Relaxed structures: P-4m2 Si3Ge(110) [diamond structure (100)] on P42/nmc HfO2(001)

2 cells of Si3Ge(110) on 5 of HfO2(001), with [1-11] along [120]; the film is strained by +3.0% and +2.5% in the plane and −2.5% along its normal. The learned potential PET-MAD placed the film on the substrate, for up to three pairs of terminations. DFT then relaxed up to 6 Å on each side of the interface, with the rest of the substrate held and the rest of the film rigid, and the same atoms of each slab alone.

The interface (Ge18H8Hf35O70Si54), relaxed in r2SCAN+rVV10:
185
Lattice="3.5642 7.1284 0 -7.1284 3.5642 0 0 0 57.6" pbc="T T F"
O -5.373 3.572 7.049
O -1.809 3.572 7.049
O 1.755 3.572 7.049
O -1.809 7.136 7.049
O 1.755 7.136 7.049
Hf -1.805 1.789 7.994
Hf -5.369 5.354 7.994
Hf -1.805 5.354 7.994
Hf 1.76 5.354 7.994
Hf -1.805 8.918 7.994
O -0.022 1.791 8.927
O -3.586 5.355 8.927
O -0.022 5.355 8.927
O -3.586 8.92 8.927
O -0.022 8.92 8.927
O -5.367 3.571 9.659
O -1.803 3.571 9.659
O 1.761 3.571 9.659
O -1.803 7.135 9.659
O 1.761 7.135 9.659
Hf -3.588 3.565 10.632
Hf -0.024 3.565 10.632
Hf -3.588 7.129 10.632
Hf -0.024 7.129 10.632
Hf 3.541 7.129 10.632
O -0.004 1.783 11.63
O -3.569 5.347 11.63
O -0.004 5.347 11.63
O -3.569 8.911 11.63
O -0.004 8.911 11.63
O -5.345 3.564 12.228
O -1.78 3.564 12.228
O -5.345 7.129 12.228
O -1.78 7.129 12.228
O 1.784 7.129 12.228
Hf -1.782 1.782 13.242
Hf -5.346 5.346 13.242
Hf -1.782 5.346 13.242
Hf 1.782 5.346 13.242
Hf -1.782 8.911 13.242
O -3.564 1.782 14.28
O 0 1.782 14.28
O -3.564 5.346 14.28
O 0 5.346 14.28
O -3.564 8.911 14.28
O -5.346 3.564 14.779
O -1.782 3.564 14.779
O 1.782 3.564 14.779
O -1.782 7.128 14.779
O 1.782 7.128 14.779
Hf 0 0 15.818
Hf -3.564 3.564 15.818
Hf 0 3.564 15.818
Hf -3.564 7.128 15.818
Hf 0 7.128 15.818
O -3.564 1.782 16.856
O 0 1.782 16.856
O -3.564 5.346 16.856
O 0 5.346 16.856
O -3.564 8.911 16.856
O -5.346 3.564 17.355
O -1.782 3.564 17.355
O 1.782 3.564 17.355
O -1.782 7.128 17.355
O 1.782 7.128 17.355
Hf -1.782 1.782 18.394
Hf -5.346 5.346 18.394
Hf -1.782 5.346 18.394
Hf 1.782 5.346 18.394
Hf -1.782 8.911 18.394
O 0.006 1.774 19.429
O -0.004 5.34 19.415
O -3.572 5.376 19.404
O -3.561 8.893 19.431
O 0.001 8.879 19.403
O 1.809 7.112 19.914
O -1.789 3.535 19.952
O -5.309 3.553 19.952
O -5.351 7.114 20.034
O -1.764 7.138 20.031
Hf -0.055 3.48 20.997
Hf -3.561 3.556 21.011
Hf -3.573 7.07 20.994
Hf 0.044 7.111 20.98
Hf -3.538 10.631 20.958
O -3.369 1.777 21.94
O -3.107 5.341 21.884
O 0.088 1.705 21.994
O 0.117 5.285 21.985
O -3.404 8.841 22.03
O 1.92 7.012 22.426
O -1.532 3.492 22.646
O -5.244 3.586 22.599
O -5.127 6.976 22.797
O -1.429 7.199 22.867
Hf -1.751 1.608 23.499
Hf -1.581 5.313 23.477
Hf 1.959 5.315 23.506
Hf -5.541 5.243 23.825
Hf -1.777 9.01 23.76
O -3.34 5.108 24.429
O -3.328 2.4 24.507
O -0.192 1.701 24.613
O -3.553 8.916 24.62
O 0.146 5.275 24.69
Si -3.904 3.759 25.327
Si 0.787 6.714 25.564
Ge -1.122 7.723 26.622
Ge -5.456 5.513 26.807
Si 2.395 5.93 27.069
Si -3.312 4.267 27.432
Si 0.179 0.454 28.111
Si 1.878 3.941 28.22
Si -1.735 5.875 28.154
Si -3.675 2.115 28.289
Ge -1.734 1.297 29.494
Si 0.022 4.893 29.488
Si -5.38 3.034 29.637
Ge -3.479 6.71 29.638
Si -0.873 3.123 30.877
Si -4.411 4.84 30.904
Si 0.95 6.619 30.878
Si -2.678 8.475 31.007
Ge 0.917 2.202 32.256
Si -2.644 3.984 32.281
Si 2.702 5.767 32.281
Ge -0.865 7.548 32.256
Si 0.053 0.396 33.603
Si -3.561 2.226 33.601
Si 1.786 4.008 33.601
Si -1.729 5.742 33.603
Ge -1.756 1.311 34.923
Si -5.317 3.093 34.948
Si 0.029 4.875 34.948
Ge -3.538 6.657 34.923
Si -0.887 3.117 36.268
Si -4.402 4.851 36.27
Si 0.944 6.633 36.27
Si -2.669 8.463 36.268
Ge 0.917 2.202 37.59
Si -2.644 3.984 37.615
Si 2.702 5.767 37.615
Ge -0.865 7.548 37.59
Si 0.053 0.396 38.937
Si -3.561 2.226 38.935
Si 1.786 4.008 38.935
Si -1.729 5.742 38.937
Ge -1.756 1.311 40.258
Si -5.317 3.093 40.282
Si 0.029 4.875 40.282
Ge -3.538 6.657 40.258
Si -0.887 3.117 41.602
Si -4.402 4.851 41.604
Si 0.944 6.633 41.604
Si -2.669 8.463 41.602
Ge 0.917 2.202 42.925
Si -2.644 3.984 42.949
Si 2.702 5.767 42.949
Ge -0.865 7.548 42.925
Si 0.038 0.393 44.268
Si -3.545 2.231 44.276
Si 1.802 4.013 44.276
Si -1.744 5.739 44.268
Ge -1.745 1.309 45.615
Si -5.323 3.1 45.598
Si 0.023 4.883 45.598
Ge -3.527 6.656 45.615
Si -0.849 3.129 46.943
Si -4.433 4.846 46.946
Si 0.913 6.628 46.946
Si -2.631 8.475 46.943
Si -2.669 3.926 48.231
Si 2.677 5.708 48.231
Ge 0.972 2.303 48.28
Ge -0.81 7.649 48.28
H -2.174 4.981 49.153
H 3.173 6.763 49.153
H 0.414 1.271 49.261
H -1.368 6.617 49.261
Si -3.469 2.239 49.611
Si 1.878 4.021 49.611
H -2.369 1.694 50.457
H -4.533 2.769 50.509
H 0.813 4.551 50.509
H -4.151 7.041 50.457

The strained slab of P-4m2 Si3Ge(110) [diamond structure (100)] alone (Ge18H8Si54), relaxed in r2SCAN+rVV10:
80
Lattice="3.5642 7.1284 0 -7.1284 3.5642 0 0 0 38.4" pbc="T T F"
Si -4.787 3.563 6.848
Si 1.527 7.271 6.791
Ge -5.742 5.249 8.172
Ge -0.341 7.02 8.19
Si -3.054 3.919 8.291
Si 2.25 5.715 8.303
Si -3.525 1.929 9.517
Si -7.051 3.664 9.517
Si 1.792 3.703 9.508
Si -1.702 5.466 9.511
Ge -1.706 1.052 10.885
Si -5.301 2.774 10.894
Si 0.007 4.506 10.892
Ge -3.472 6.463 10.869
Si -4.375 4.581 12.191
Si 0.953 6.328 12.196
Si -0.869 2.814 12.29
Si -2.627 8.207 12.288
Ge 0.942 1.917 13.581
Si -2.619 3.7 13.605
Si 2.727 5.482 13.605
Ge -0.84 7.264 13.581
Si -3.535 1.941 14.925
Si -7.05 3.675 14.928
Si 1.811 3.723 14.925
Si -1.704 5.457 14.928
Ge -1.731 1.026 16.248
Ge -3.513 6.372 16.248
Si -5.293 2.809 16.272
Si 0.054 4.591 16.272
Si -0.862 2.832 17.593
Si -4.377 4.566 17.595
Si 0.969 6.348 17.595
Si -2.644 8.179 17.593
Ge 0.942 1.917 18.915
Si -2.619 3.7 18.939
Si 2.727 5.482 18.939
Ge -0.84 7.264 18.915
Si -3.535 1.941 20.26
Si -7.05 3.675 20.262
Si 1.811 3.723 20.26
Si -1.704 5.457 20.262
Ge -1.731 1.026 21.582
Si -5.293 2.809 21.606
Si 0.054 4.591 21.606
Ge -3.513 6.372 21.582
Si -0.862 2.832 22.927
Si -4.377 4.566 22.929
Si 0.969 6.348 22.929
Si -2.644 8.179 22.927
Ge 0.942 1.917 24.249
Ge -0.84 7.264 24.249
Si -2.619 3.7 24.273
Si 2.727 5.482 24.273
Si -3.52 1.947 25.6
Si -7.065 3.673 25.593
Si 1.827 3.729 25.6
Si -1.719 5.455 25.593
Ge -1.72 1.025 26.939
Si -5.298 2.816 26.923
Si 0.048 4.598 26.923
Ge -3.502 6.371 26.939
Si -0.824 2.844 28.267
Si -4.408 4.561 28.271
Si 0.938 6.344 28.271
Si -2.606 8.19 28.267
Ge 0.997 2.018 29.604
Si -2.644 3.641 29.555
Si 2.703 5.423 29.555
Ge -0.785 7.364 29.604
H -2.149 4.697 30.477
H 3.198 6.479 30.477
H 0.439 0.986 30.586
H -1.343 6.333 30.586
Si -3.443 1.955 30.936
Si -5.226 7.301 30.936
H -2.344 1.41 31.781
H -4.508 2.484 31.834
H 0.838 4.266 31.834
H -4.126 6.756 31.781
